Relaxed structures from a DFT study of these cases:
- a C vacancy with N in place of Si beside it near the interface of SiO2 on the polar faces of 4H-SiC
- a C vacancy near the interface of SiO2 on the polar faces of 4H-SiC

They can include metastable forms and reference structures, such as a clean host or a free molecule. Learned potentials proposed many of the starting structures, and made any amorphous part.

A periodic cell (C90H8NO63Si119, charge -4, net moment 1 μB), relaxed in r2SCAN:
281
Lattice="11.0972 0 0 -0.4268 11.089 0 -0.8096 0.6209 25.9901" pbc="T T T"
C 4.056 4.637 0.497
C 4.931 1.637 0.635
C 3.166 7.633 0.624
C 7.96 1.053 0.734
C 1.888 2.387 0.747
C 0.971 5.3 0.73
C 6.16 6.863 0.691
C 8.273 9.033 0.695
C 10.846 0.111 0.753
C 10.006 3.064 0.768
C 7.024 3.897 0.772
C 9.178 6.071 0.81
C 0.176 8.293 0.794
C 5.301 9.819 0.774
C 2.31 10.57 0.755
Si 3.625 2.901 1.238
Si 2.757 5.856 1.184
Si 5.728 5.132 1.308
Si 4.879 8.086 1.34
Si 1.886 8.823 1.344
Si 7.031 10.326 1.286
Si 1.444 0.676 1.389
Si 6.588 2.182 1.356
Si 0.601 3.568 1.393
Si 8.73 4.321 1.388
Si -0.229 6.589 1.439
Si 7.849 7.328 1.359
Si 9.977 9.505 1.385
Si 4.032 11.048 1.363
Si 9.642 1.373 1.499
C 2.745 5.84 3.12
C 6.584 2.152 3.226
C 3.61 2.897 3.157
C 5.721 5.112 3.193
C 7.869 7.32 3.232
C 4.874 8.074 3.207
C 1.895 8.801 3.219
C 7.029 10.307 3.188
C 4.029 11.037 3.23
C 1.46 0.665 3.258
C 9.588 1.39 3.326
C 0.611 3.61 3.257
C 8.73 4.355 3.254
C -0.231 6.577 3.28
C 9.992 9.526 3.259
Si 5.301 3.382 3.845
Si 2.328 4.125 3.832
Si 4.439 6.344 3.819
Si 6.582 8.576 3.844
Si 6.171 0.427 3.862
Si 3.173 1.174 3.861
Si 0.194 1.895 3.915
Si 8.287 2.627 3.898
Si 10.444 4.846 3.893
Si 7.431 5.592 3.862
Si 1.49 7.065 3.855
Si 9.575 7.805 3.895
Si 3.598 9.302 3.857
Si 0.616 10.026 3.887
Si 8.712 10.76 3.907
C 6.162 0.412 5.74
C 3.17 1.163 5.748
C 5.299 3.373 5.736
C 2.337 4.115 5.736
C 7.431 5.594 5.741
C 4.442 6.342 5.711
C 1.486 7.067 5.743
C 6.584 8.567 5.741
C 3.596 9.284 5.727
C 0.181 1.894 5.794
C 8.286 2.631 5.764
C 10.439 4.851 5.759
C 9.575 7.806 5.771
C 0.611 10.024 5.773
C 8.715 10.755 5.784
Si 1.468 0.669 6.414
Si 9.554 1.397 6.419
Si 6.573 2.134 6.396
Si 3.609 2.873 6.411
Si 0.63 3.625 6.393
Si 8.725 4.359 6.377
Si 5.709 5.106 6.362
Si 2.758 5.835 6.394
Si -0.222 6.577 6.382
Si 7.853 7.324 6.379
Si 4.874 8.063 6.378
Si 1.904 8.794 6.396
Si 10.001 9.532 6.416
Si 7.005 10.289 6.423
Si 4.024 11.004 6.37
C 8.741 4.363 8.224
C 5.696 5.116 8.214
C 7.852 7.334 8.246
C 4.014 10.968 8.203
C 1.458 0.676 8.288
C 9.539 1.396 8.298
C 6.564 2.145 8.251
C 3.607 2.852 8.298
C 0.636 3.629 8.264
C 2.76 5.831 8.288
C -0.216 6.59 8.251
C 4.883 8.063 8.262
C 1.903 8.797 8.275
C 10.001 9.541 8.292
C 7.006 10.307 8.312
Si 9.156 6.114 8.845
Si 1.907 2.399 8.944
Si 10.023 3.115 8.868
Si 6.984 3.888 8.853
Si 4.037 4.567 8.936
Si 1.05 5.349 8.919
Si 6.148 6.822 8.907
Si 3.191 7.568 8.924
Si 0.202 8.313 8.915
Si 8.28 9.056 8.925
Si 5.294 9.795 8.94
Si 2.334 10.54 8.929
Si -0.685 11.279 8.931
Si 7.796 0.975 9.012
Si 4.89 1.548 8.972
C 7.03 4.049 10.588
C 10.038 3.114 10.722
C 9.203 6.154 10.689
C 1.874 2.423 10.842
C 4.046 4.54 10.84
C 1.058 5.356 10.826
C 6.133 6.882 10.8
C 3.2 7.58 10.825
C 0.23 8.337 10.804
C 8.304 9.038 10.812
C 5.306 9.884 10.82
C 2.357 10.616 10.779
C -0.72 11.299 10.819
C 7.744 0.955 11.019
Si 8.692 4.377 11.077
Si 5.798 5.067 11.348
Si 4.765 0.557 11.364
Si 1.479 0.682 11.404
Si 2.787 5.824 11.45
Si -0.233 6.597 11.399
Si 7.875 7.295 11.383
Si 1.958 8.894 11.403
Si 10.012 9.554 11.402
Si 9.521 1.46 11.484
Si 0.592 3.631 11.456
Si 4.893 8.157 11.455
Si 7.008 10.259 11.479
Si 3.59 2.773 11.601
N 6.501 1.424 11.826
C 8.749 4.342 12.808
C 5.818 5.073 13.245
C 1.486 0.687 13.287
C 6.628 2.055 13.289
C -0.268 6.541 13.315
C 7.907 7.256 13.301
C 1.901 8.825 13.291
C 10.027 9.556 13.283
C 0.559 3.631 13.424
C 2.785 5.868 13.363
C 4.924 8.065 13.42
C 7.043 10.227 13.371
C 9.589 1.447 13.454
C 4.046 11.025 13.454
C 3.546 2.956 13.564
Si 8.335 2.855 13.811
Si 10.187 4.787 13.846
Si 7.627 5.418 13.776
Si 5.363 3.373 13.855
Si 4.562 6.293 13.89
Si 1.445 7.101 13.884
Si 9.604 7.808 13.85
Si 0.634 10.054 13.883
Si 8.732 10.766 13.938
Si 6.181 0.38 13.971
Si 3.195 1.149 13.987
Si 0.227 1.877 13.993
Si 6.669 8.504 13.982
Si 3.585 9.283 13.997
Si 2.237 4.213 14.059
C 8.684 4.379 15.13
H 1.304 7.186 15.339
O 5.6 3.548 15.522
O 4.793 6.106 15.538
O 9.553 7.938 15.497
O 0.671 10.205 15.55
O 6.138 0.373 15.627
O 2.946 1.043 15.64
O 6.998 8.534 15.64
O 3.338 8.957 15.649
O 8.751 10.515 15.59
O 0.407 1.655 15.682
O 1.909 4.542 15.681
Si 8.498 9 16.128
Si 1.523 0.544 16.217
H 8.646 4.399 16.217
Si 5.212 4.821 16.434
H 10.384 1.691 17.054
Si 2.435 5.131 17.083
O 2.522 6.743 17.146
Si 3.113 8.258 17.084
Si 6.236 0.748 17.153
O 3.897 4.471 17.334
O 7.424 1.826 17.363
O 6.281 5.199 17.604
O 4.88 1.446 17.748
O 8.77 8.959 17.711
O 4.576 8.215 17.778
O 1.209 11.493 17.837
O 10.014 1.525 17.94
O 6.115 10.449 17.964
O 2.119 9.091 18.079
Si 8.618 2.158 18.385
O 1.56 4.612 18.357
O 8.761 3.776 18.546
O 8.96 6.486 18.72
Si 5.595 9.08 18.652
Si 8.399 7.996 18.938
Si 1.49 10.314 18.925
Si 4.547 2.199 19.14
O 6.79 8.069 19.071
Si 5.867 5.017 19.186
O 2.984 2.581 19.313
O 5.464 3.476 19.436
Si 8.691 5.082 19.493
H 4.818 5.932 19.626
Si 1.897 3.715 19.664
O 0.079 9.997 19.654
O 8.183 1.461 19.787
O 4.846 9.523 20.009
O 7.196 5.232 20.098
O 0.516 3.039 20.19
O 2.506 10.663 20.172
O 4.974 1.147 20.287
O 9.053 8.588 20.284
O 9.76 4.882 20.686
Si 4.06 10.752 20.675
Si -0.993 9.689 20.818
O 2.451 4.642 20.907
Si 8.679 1.166 21.286
Si -0.524 3.62 21.305
O 9.267 10.986 21.309
O 9.538 2.471 21.735
O 1.05 6.694 21.752
O -0.221 9.024 22.076
O 7.351 0.932 22.204
Si 1.659 5.25 22.193
O 4.523 10.67 22.227
O 0.412 4.223 22.502
Si 0.2 7.636 22.768
Si 5.62 11.534 23.075
O 9.965 6.803 23.2
O 2.53 5.52 23.519
O 5.208 1.587 23.809
O 1.157 7.917 24.039
O 8.852 4.461 24.07
O 4.103 3.707 24.204
O 2.619 1.585 24.348
O 9.752 2.033 24.312
O 5.071 6.003 24.292
O 3.935 8.198 24.263
O 6.665 8.263 24.261
O 2.37 10.122 24.321
O 8.699 10.386 24.311
O 6.161 10.666 24.303
O -0.006 11.251 24.323
Si 9.588 5.88 24.478
Si 3.68 5.179 24.628
Si 4.067 2.214 24.758
Si 5.317 7.521 24.828
Si 2.443 8.574 24.783
Si 7.314 9.679 24.846
Si 1.492 11.328 24.915
Si 9.627 11.63 24.897
Si 8.789 3.133 25.048
O 7.43 2.166 25.306
O -0.093 5.683 25.277
O 8.533 6.764 25.341
H 0.996 3.02 25.643
H 6.251 4.503 25.669
H -0.661 8.87 25.69
H 4.459 10.454 25.673

A periodic cell (C90H8NO63Si119, charge -3), relaxed in r2SCAN:
281
Lattice="11.0972 0 0 -0.4268 11.089 0 -0.8096 0.6209 25.9901" pbc="T T T"
C 4.071 4.62 0.489
C 4.942 1.621 0.628
C 3.181 7.607 0.607
C 10.863 0.093 0.738
C 7.974 1.025 0.712
C 1.898 2.365 0.736
C 0.985 5.285 0.712
C 6.171 6.844 0.675
C 8.287 9.01 0.674
C 2.328 10.542 0.734
C 10.028 3.037 0.763
C 7.046 3.875 0.751
C 9.196 6.051 0.793
C 0.193 8.271 0.777
C 5.316 9.8 0.756
Si 3.635 2.882 1.229
Si 2.766 5.836 1.169
Si 6.61 2.16 1.331
Si 5.752 5.112 1.285
Si 7.867 7.304 1.339
Si 4.892 8.068 1.318
Si 1.904 8.8 1.329
Si 7.046 10.303 1.259
Si 4.045 11.025 1.347
Si 1.472 0.644 1.365
Si 0.621 3.562 1.373
Si 8.75 4.303 1.377
Si -0.213 6.569 1.425
Si 9.995 9.481 1.364
Si 9.645 1.347 1.479
C 3.634 2.881 3.141
C 2.767 5.825 3.11
C 1.482 0.649 3.233
C 6.61 2.135 3.205
C 0.636 3.592 3.239
C 8.752 4.342 3.239
C 5.744 5.094 3.175
C 7.892 7.302 3.213
C 4.896 8.051 3.188
C 1.915 8.784 3.206
C 10.014 9.503 3.237
C 7.051 10.293 3.164
C 4.047 11.015 3.213
C 9.62 1.37 3.303
C -0.206 6.556 3.269
Si 6.186 0.41 3.843
Si 3.199 1.16 3.846
Si 5.324 3.367 3.837
Si 2.357 4.108 3.823
Si 4.465 6.324 3.822
Si 6.606 8.552 3.829
Si 3.62 9.278 3.848
Si 0.228 1.879 3.909
Si 8.316 2.616 3.877
Si 10.464 4.827 3.886
Si 7.453 5.577 3.85
Si 1.513 7.052 3.852
Si 9.597 7.787 3.885
Si 0.634 10.008 3.873
Si 8.742 10.736 3.888
C 6.186 0.396 5.712
C 3.2 1.151 5.73
C 8.318 2.617 5.736
C 5.33 3.36 5.72
C 2.366 4.104 5.72
C 10.467 4.834 5.75
C 7.459 5.578 5.732
C 4.474 6.322 5.715
C 1.513 7.049 5.739
C 6.607 8.545 5.715
C 3.621 9.265 5.715
C 0.225 1.884 5.767
C 9.601 7.791 5.759
C 0.639 10.011 5.758
C 8.743 10.743 5.757
Si 1.502 0.657 6.403
Si 9.602 1.391 6.378
Si 6.6 2.115 6.368
Si 3.641 2.861 6.406
Si 0.665 3.612 6.386
Si 8.751 4.341 6.368
Si 5.745 5.084 6.37
Si 2.789 5.816 6.397
Si -0.198 6.56 6.379
Si 7.878 7.311 6.371
Si 4.902 8.049 6.376
Si 1.929 8.778 6.389
Si 10.025 9.521 6.401
Si 7.027 10.267 6.387
Si 4.053 10.992 6.36
C 9.611 1.399 8.229
C 6.604 2.104 8.208
C 8.762 4.349 8.224
C 5.746 5.084 8.241
C -0.194 6.571 8.248
C 7.876 7.324 8.239
C 4.041 10.958 8.191
C 1.496 0.663 8.278
C 3.645 2.843 8.285
C 0.676 3.618 8.255
C 2.797 5.811 8.293
C 4.912 8.045 8.267
C 1.923 8.779 8.269
C 10.022 9.533 8.273
C 7.027 10.279 8.255
Si 7.022 3.818 8.822
Si 9.175 6.1 8.839
Si 7.895 0.936 8.893
Si 10.066 3.108 8.86
Si 1.083 5.334 8.923
Si 6.178 6.8 8.909
Si 3.213 7.55 8.927
Si 0.212 8.3 8.905
Si 8.295 9.059 8.909
Si 5.315 9.796 8.919
Si 2.36 10.522 8.906
Si -0.652 11.273 8.913
Si 4.929 1.537 9.007
Si 1.951 2.388 8.951
Si 4.072 4.537 8.956
C 10.09 3.127 10.72
C 7.054 3.658 10.674
C 9.165 6.123 10.687
C 7.811 1.151 10.791
C 1.905 2.411 10.847
C 1.084 5.351 10.826
C 6.173 6.783 10.804
C 3.216 7.556 10.825
C 0.202 8.32 10.789
C 8.264 9.113 10.797
C 5.284 9.903 10.813
C 2.324 10.568 10.785
C -0.697 11.3 10.799
C 4.09 4.471 10.87
N 6.781 2.216 11.053
Si 8.738 4.328 11.143
Si 4.395 0.292 11.403
Si 1.456 0.688 11.417
Si -0.24 6.576 11.399
Si 7.876 7.324 11.393
Si 1.928 8.836 11.416
Si 9.997 9.572 11.398
Si 6.969 10.435 11.445
Si 9.554 1.481 11.471
Si 0.635 3.634 11.477
Si 5.823 4.955 11.451
Si 2.816 5.792 11.475
Si 4.913 8.118 11.461
Si 3.621 2.711 11.668
C 8.726 4.324 12.872
C 1.477 0.699 13.288
C -0.272 6.557 13.292
C 7.909 7.296 13.285
C 1.893 8.83 13.29
C 10.015 9.581 13.272
C 7.015 10.326 13.34
C 9.582 1.486 13.447
C 0.579 3.655 13.439
C 5.828 5.066 13.358
C 2.8 5.873 13.377
C 4.927 8.087 13.396
C 4.039 11.044 13.417
C 3.573 2.957 13.621
Si 7.655 5.457 13.838
Si 9.604 7.834 13.845
Si 10.197 4.814 13.871
Si 4.569 6.331 13.934
Si 1.439 7.101 13.874
Si 6.667 8.569 13.94
Si 0.618 10.068 13.887
Si 8.718 10.813 13.931
Si 3.18 1.166 14.006
Si 0.215 1.9 13.992
C 6.655 2.179 13.991
Si 8.308 2.878 13.981
Si 3.582 9.289 14.007
Si 6.172 0.467 14.082
Si 2.261 4.219 14.099
Si 5.374 3.4 14.159
C 8.795 4.512 15.196
H 1.273 7.178 15.319
O 9.549 7.965 15.49
O 2.936 1.007 15.647
O 4.729 6.323 15.597
O 6.986 8.557 15.59
O 3.313 8.979 15.644
O 0.641 10.219 15.552
O 8.731 10.528 15.579
O 0.403 1.681 15.672
O 1.971 4.567 15.726
O 5.552 11.152 15.695
O 5.346 3.793 15.788
Si 8.472 9.011 16.116
Si 1.494 0.56 16.224
H 8.811 4.63 16.277
Si 5.097 5.12 16.622
H 10.35 1.744 17.044
Si 2.314 5.255 17.146
Si 3.055 8.314 17.094
Si 6.175 0.646 17.156
O 2.295 6.873 17.156
O 7.38 1.718 17.307
O 3.811 4.835 17.577
O 4.84 1.4 17.736
O 8.675 8.937 17.706
O 1.568 0.471 17.846
O 6.205 5.465 17.761
O 4.51 8.185 17.804
O 9.971 1.571 17.922
O 2.135 9.219 18.087
O 6.071 10.415 18.068
Si 8.538 2.142 18.337
O 1.421 4.639 18.365
O 8.62 3.766 18.504
O 8.881 6.47 18.718
Si 5.514 9.047 18.714
Si 8.326 7.979 18.946
Si 1.447 10.395 18.941
Si 4.544 2.212 19.099
O 2.986 2.636 19.233
O 6.722 8.061 19.158
O 5.484 3.482 19.349
Si 5.839 5.06 19.316
Si 8.645 5.054 19.479
Si 1.869 3.72 19.63
O 0.04 10.015 19.642
O 8.144 1.454 19.76
H 4.803 5.886 19.928
O 4.712 9.504 20.04
O 0.539 2.977 20.199
O 7.2 5.196 20.2
O 2.432 10.758 20.209
O 4.944 1.177 20.279
O 9.031 8.572 20.27
O 9.788 4.84 20.603
Si 3.998 10.793 20.678
Si 10.069 9.682 20.799
O 2.431 4.639 20.881
Si 8.655 1.164 21.25
Si -0.523 3.59 21.269
O 9.228 10.974 21.301
O 9.522 2.461 21.716
O 1.05 6.698 21.737
O -0.246 9.021 22.062
O 7.34 0.939 22.194
Si 1.643 5.244 22.165
O 4.482 10.715 22.23
O 0.39 4.225 22.478
Si 0.192 7.636 22.741
Si 5.619 11.534 23.058
O 9.969 6.786 23.186
O 2.52 5.51 23.502
O 5.249 1.588 23.845
O 1.145 7.913 24.026
O 8.851 4.445 24.079
O 4.081 3.69 24.197
O 3.941 8.163 24.247
O 2.638 1.557 24.34
O 9.793 2.023 24.3
O 5.078 5.974 24.284
O 6.68 8.234 24.253
O 2.395 10.097 24.312
O 8.711 10.371 24.307
O 6.165 10.634 24.271
O 0.01 11.219 24.309
Si 9.602 5.864 24.458
Si 3.672 5.168 24.6
Si 4.077 2.199 24.747
Si 5.327 7.495 24.806
Si 2.448 8.544 24.756
Si 7.321 9.66 24.818
Si 1.509 11.299 24.89
Si 9.645 11.612 24.872
Si 8.821 3.108 25.033
O 7.474 2.12 25.299
O -0.079 5.662 25.265
O 8.554 6.748 25.331
H 1.008 3 25.631
H 6.27 4.487 25.647
H -0.64 8.843 25.673
H 4.475 10.431 25.655

A periodic cell (C90H8NO63Si119, charge -2, net moment 1 μB), relaxed in r2SCAN:
281
Lattice="11.0972 0 0 -0.4268 11.089 0 -0.8096 0.6209 25.9901" pbc="T T T"
C 4.069 4.629 0.488
C 4.939 1.629 0.629
C 3.179 7.617 0.609
C 10.86 0.102 0.74
C 7.971 1.033 0.715
C 1.895 2.374 0.737
C 0.982 5.294 0.712
C 6.169 6.854 0.678
C 8.285 9.018 0.679
C 2.326 10.551 0.736
C 10.024 3.045 0.764
C 7.043 3.883 0.753
C 9.193 6.06 0.796
C 0.191 8.28 0.781
C 5.314 9.807 0.761
Si 3.633 2.891 1.223
Si 2.764 5.847 1.163
Si 6.607 2.168 1.33
Si 5.749 5.122 1.282
Si 7.864 7.313 1.34
Si 4.889 8.076 1.319
Si 1.903 8.809 1.329
Si 7.043 10.312 1.257
Si 4.043 11.034 1.346
Si 1.469 0.652 1.363
Si 0.617 3.571 1.369
Si 8.748 4.312 1.375
Si -0.215 6.578 1.424
Si 9.993 9.491 1.363
Si 9.643 1.356 1.477
C 3.631 2.892 3.139
C 2.765 5.837 3.109
C 1.479 0.659 3.235
C 6.608 2.144 3.208
C 0.632 3.602 3.238
C 8.75 4.353 3.239
C 5.742 5.105 3.175
C 7.888 7.312 3.217
C 4.894 8.061 3.195
C 1.914 8.795 3.21
C 10.012 9.513 3.24
C 7.048 10.303 3.168
C 4.045 11.025 3.215
C 9.617 1.379 3.304
C -0.208 6.566 3.272
Si 6.183 0.42 3.842
Si 3.195 1.17 3.841
Si 5.321 3.38 3.829
Si 2.353 4.12 3.812
Si 7.451 5.587 3.848
Si 4.464 6.333 3.821
Si 1.511 7.063 3.848
Si 6.604 8.564 3.831
Si 3.618 9.291 3.849
Si 0.225 1.889 3.906
Si 8.316 2.627 3.871
Si 10.461 4.837 3.881
Si 9.595 7.797 3.884
Si 0.632 10.018 3.872
Si 8.739 10.745 3.888
C 6.182 0.408 5.718
C 3.194 1.163 5.728
C 8.319 2.629 5.733
C 5.325 3.376 5.715
C 2.359 4.121 5.708
C 7.458 5.59 5.734
C 4.474 6.335 5.722
C 1.512 7.061 5.74
C 6.605 8.561 5.725
C 3.62 9.282 5.724
C 0.221 1.894 5.771
C 10.464 4.845 5.75
C 9.599 7.801 5.761
C 0.636 10.021 5.76
C 8.739 10.753 5.761
Si 1.498 0.665 6.399
Si 9.598 1.399 6.373
Si 6.599 2.131 6.35
Si 3.629 2.878 6.38
Si 0.663 3.624 6.377
Si 8.75 4.354 6.361
Si 5.746 5.096 6.367
Si 2.786 5.828 6.391
Si -0.199 6.571 6.375
Si 7.877 7.323 6.37
Si 4.9 8.063 6.379
Si 1.926 8.789 6.389
Si 10.023 9.53 6.4
Si 7.025 10.281 6.391
Si 4.046 11.011 6.363
C 9.604 1.404 8.234
C 6.606 2.125 8.189
C 3.625 2.868 8.247
C 0.673 3.626 8.249
C 8.762 4.359 8.225
C 5.751 5.093 8.25
C -0.194 6.578 8.247
C 7.874 7.334 8.241
C 4.032 10.984 8.207
C 1.492 0.668 8.28
C 2.795 5.822 8.29
C 4.909 8.063 8.275
C 1.921 8.787 8.273
C 10.019 9.538 8.276
C 7.023 10.296 8.274
Si 7.03 3.825 8.809
Si 9.176 6.111 8.834
Si 7.886 0.957 8.883
Si 4.911 1.6 8.95
Si 1.946 2.394 8.935
Si 10.07 3.114 8.852
Si 4.066 4.546 8.944
Si 1.082 5.339 8.918
Si 6.176 6.814 8.908
Si 3.21 7.556 8.926
Si 0.21 8.304 8.905
Si 8.293 9.065 8.911
Si 5.303 9.816 8.929
Si 2.354 10.526 8.91
Si -0.655 11.275 8.91
C 10.104 3.123 10.714
C 7.063 3.658 10.674
C 9.163 6.123 10.683
C 7.814 1.152 10.798
C 1.918 2.394 10.835
C 1.086 5.346 10.824
C 6.169 6.787 10.804
C 3.214 7.546 10.828
C 0.196 8.312 10.79
C 8.256 9.112 10.801
C 5.265 9.914 10.83
C 2.316 10.55 10.794
C -0.705 11.294 10.8
C 4.091 4.453 10.858
N 6.785 2.235 11.08
Si 8.762 4.33 11.133
Si 1.451 0.679 11.419
Si 5.809 4.962 11.443
Si -0.24 6.569 11.401
Si 7.873 7.322 11.397
Si 1.919 8.816 11.423
Si 9.994 9.564 11.402
Si 9.569 1.487 11.469
Si 0.651 3.626 11.473
Si 2.816 5.781 11.473
Si 4.904 8.109 11.471
Si 6.959 10.424 11.455
Si 3.938 11.293 11.502
Si 3.641 2.664 11.628
C 8.732 4.321 12.859
C 1.479 0.687 13.287
C 5.832 5.056 13.339
C -0.272 6.546 13.294
C 7.91 7.287 13.287
C 1.89 8.813 13.297
C 10.016 9.571 13.274
C 7.018 10.317 13.341
C 9.587 1.474 13.438
C 0.586 3.641 13.431
C 2.804 5.857 13.374
C 4.927 8.073 13.405
C 4.029 11.01 13.452
C 3.588 2.932 13.59
Si 7.658 5.446 13.83
C 6.661 2.167 13.893
Si 10.203 4.803 13.865
Si 4.572 6.313 13.935
Si 1.44 7.082 13.882
Si 9.605 7.825 13.851
Si 6.669 8.555 13.949
Si 0.618 10.055 13.893
Si 8.723 10.802 13.936
Si 3.175 1.155 14.018
Si 0.221 1.887 13.995
Si 8.322 2.872 13.966
Si 3.574 9.256 14.034
Si 6.176 0.452 14.081
Si 5.378 3.389 14.125
Si 2.27 4.2 14.088
C 8.792 4.485 15.184
H 1.277 7.152 15.327
O 9.548 7.958 15.491
O 4.748 6.282 15.59
O 6.988 8.558 15.592
O 0.646 10.211 15.553
O 8.735 10.523 15.579
O 2.931 1.012 15.653
O 0.4 1.669 15.67
O 1.983 4.536 15.711
O 3.31 8.949 15.66
O 5.564 11.194 15.693
O 5.386 3.753 15.755
Si 8.476 9.008 16.126
Si 1.493 0.551 16.235
H 8.803 4.589 16.266
Si 5.117 5.071 16.61
H 10.352 1.742 17.058
Si 2.33 5.213 17.14
Si 3.055 8.284 17.115
Si 6.182 0.65 17.173
O 2.319 6.831 17.153
O 7.389 1.72 17.308
O 3.826 4.77 17.547
O 4.846 1.397 17.748
O 6.219 5.425 17.747
O 8.684 8.935 17.711
O 4.514 8.17 17.813
O 1.576 0.451 17.85
O 9.974 1.555 17.932
O 2.12 9.185 18.092
O 6.073 10.4 18.052
Si 8.546 2.139 18.348
O 1.433 4.605 18.355
O 8.636 3.763 18.5
O 8.894 6.466 18.714
Si 5.523 9.036 18.716
Si 1.448 10.372 18.95
Si 8.337 7.973 18.952
Si 4.547 2.201 19.118
O 6.731 8.047 19.148
O 2.989 2.619 19.253
Si 5.849 5.046 19.312
O 5.49 3.469 19.364
Si 8.657 5.051 19.479
Si 1.87 3.704 19.64
O 0.038 10.008 19.646
O 8.139 1.453 19.766
H 4.808 5.882 19.899
O 4.729 9.496 20.043
O 0.537 2.967 20.207
O 7.209 5.194 20.192
O 2.442 10.734 20.209
O 4.95 1.161 20.29
O 9.032 8.568 20.277
O 9.795 4.838 20.606
Si 4.005 10.777 20.687
Si 10.067 9.681 20.806
O 2.426 4.641 20.878
Si 8.652 1.163 21.257
Si -0.523 3.586 21.276
O 9.226 10.974 21.302
O 9.517 2.461 21.721
O 1.049 6.7 21.739
O -0.245 9.027 22.07
O 7.337 0.934 22.199
Si 1.641 5.245 22.165
O 4.485 10.698 22.239
O 0.391 4.224 22.483
Si 0.192 7.639 22.744
Si 5.616 11.53 23.062
O 9.967 6.791 23.187
O 2.521 5.513 23.499
O 5.242 1.587 23.842
O 1.145 7.916 24.03
O 8.843 4.455 24.082
O 4.089 3.697 24.201
O 2.632 1.569 24.344
O 9.787 2.031 24.302
O 5.079 5.983 24.289
O 3.941 8.173 24.251
O 6.681 8.241 24.257
O 2.392 10.106 24.315
O 8.71 10.377 24.311
O 6.162 10.643 24.285
O 0.007 11.228 24.312
Si 9.598 5.872 24.459
Si 3.674 5.175 24.596
Si 4.076 2.205 24.744
Si 5.327 7.505 24.805
Si 2.447 8.552 24.754
Si 7.32 9.666 24.82
Si 1.506 11.309 24.889
Si 9.642 11.621 24.872
Si 8.814 3.116 25.032
O 7.467 2.129 25.303
O -0.083 5.666 25.267
O 8.554 6.76 25.335
H 1.004 3.007 25.632
H 6.266 4.495 25.649
H -0.64 8.854 25.676
H 4.473 10.437 25.659
